Relaxed point defects in CdLu2Se4 (Imma)

Each is one defect in a periodic cell, named by the atoms that it adds and removes. Nearby atoms may have rearranged, and its site needn't be the most stable one. Unless it was free, the lattice is the bulk crystal's, which may come from another functional.

One Se vacancy (Cd10Lu20Se39), relaxed in r2SCAN+rVV10:
69
Lattice="-8.0383 8.094 0 -8.0383 0 -10.9842 -20.0958 4.047 5.4921" pbc="T T T"
Lu -12.095 4.045 -10.941
Cd -16.082 7.914 -10.881
Lu -10.081 2.043 -8.201
Lu -18.025 2.111 -8.244
Lu -14.141 2.123 -8.239
Se -20.108 3.999 -8.181
Se -16.088 4.027 -8.182
Se -12.057 4.013 -8.183
Se -24.118 8.186 -8.201
Se -20.136 8.225 -8.176
Se -16.095 8.194 -8.186
Cd -4.023 0.012 -5.454
Lu -16.097 4.044 -5.496
Cd -12.115 4.032 -5.463
Se -26.077 6.054 -5.492
Se -22.174 6.061 -5.498
Se -18.05 6.093 -5.49
Se -14.133 6.097 -5.483
Cd -28.131 8.048 -5.518
Lu -24.13 8.095 -5.459
Cd -20.137 8.08 -5.467
Lu -16.095 8.099 -5.456
Se -14.13 2.023 -5.407
Se -9.98 2.065 -5.367
Se -6.118 2.06 -5.369
Lu -24.122 4.023 -5.426
Cd -20.095 4.017 -5.444
Se -34.091 10.112 -5.433
Se -30.195 10.106 -5.402
Se -26.09 10.107 -5.414
Se -28.137 8.042 -2.752
Se -24.124 4.12 -2.667
Se -20.1 4.124 -2.707
Se -16.089 4.147 -2.683
Se -12.039 4.143 -2.726
Lu -26.127 6.074 -2.706
Lu -22.109 6.079 -2.698
Lu -18.105 6.084 -2.699
Lu -14.095 6.08 -2.691
Lu -10.167 6.174 -2.67
Se -24.124 8.026 -2.687
Se -20.109 8.034 -2.735
Se -16.087 8.081 -2.674
Se -12.097 8.072 -2.733
Cd -8.044 3.362 -2.199
Se -10.084 2.049 -0.07
Se -5.999 2.045 -0.063
Lu -28.142 8.104 -0.089
Se -2.061 2.034 -0.005
Lu -20.096 4.051 0.049
Cd -16.058 4.073 0.025
Cd -24.073 8.111 0.028
Lu -20.066 8.138 0.017
Se -30.073 10.092 0.043
Se -26.204 10.091 0.038
Se -22.044 10.141 -0.015
Lu -12.012 4.074 0.054
Se -22.042 6.072 0.105
Se -18.149 6.073 0.102
Se -14.014 6.083 0.099
Se -10.137 6.092 0.062
Cd -16.072 8.13 0.089
Lu -12.079 8.125 0.067
Se -20.094 3.884 2.819
Se -16.044 4.005 2.766
Se -24.139 8.17 2.758
Se -20.058 8.199 2.763
Lu -22.067 10.114 2.786
Lu -26.012 10.202 2.816
